NaGaI4 (I-4)

This crystal was built from AgGaI4 (I-4; itself a constructed crystal) by replacing Ag by Na.

How was it computed?
VASP relaxed the cell in r2SCAN, with PBE PAW potentials (Na_pv, Ga_d, I), a 450 eV cutoff, Gaussian smearing of 0.02 eV. That geometry also served for G0W0@r2SCAN (VASP).

Computing times, on virtual CPUs of a shared Intel Xeon server
Method | k-points | One run
r2SCAN (VASP) | 6×6×6 | not given
r2SCAN (GPAW) | 6×6×6 | 9.1 min on 8 CPUs
HSE06 (VASP) | 3×3×3 | not given
M06-SX (VASP) | 3×3×3 | not given
G0W0@r2SCAN (VASP) | 3×3×3 | not given
evGW0@r2SCAN (VASP) | 2×2×2 | not given
One run is the wall time to compute the 6-atom cell from scratch, at fixed geometry with those k-points, plus any analysis of its bands, orbitals and charges, which differs between methods.

The cell's proportions changed by 29% as it relaxed. The G0W0@r2SCAN k-mesh misses a band edge, which was reached by a step of 0.14 eV along the r2SCAN bands. Spin-orbit coupling is left out of the properties listed below, though the crystal holds I. The formation energy's elemental references include the I2 molecule.

Where are the atoms?
The crystal is tetragonal (I-4). Its primitive cell in extended XYZ format, in Å:
6
Lattice="-3.6229 3.6229 5.3511 3.6229 -3.6229 5.3511 3.6229 3.6229 -5.3511" pbc="T T T"
Ga 3.623 0 2.676
Na 0 0 0
I 1.937 -1.328 4.089
I 2.295 1.686 1.262
I 1.686 4.951 -1.262
I 1.328 1.937 6.613

What is known of its stability?
At 0 K, r2SCAN finds a vibration that is very soft or unstable.

What does the calculation predict?
Property | Method and value
Band gap (eV) | r2SCAN gives 3.28, G0W0@r2SCAN gives 5.34
Formation energy (eV/atom) | r2SCAN gives −1.041
Volume per atom (Å³) | r2SCAN gives 46.82

In r2SCAN the gap is indirect; the valence edge is mainly I p; the conduction edge is mainly Ga s and I p. The self-consistent evGW0@r2SCAN in the program VASP gives a band gap of 5.64 eV. The machine-learned potential MACE-MPA-0 disagrees on the volume per atom, giving 50.16 Å³. SOGGA in the program VASP has no result, as it relaxes the crystal to another structure.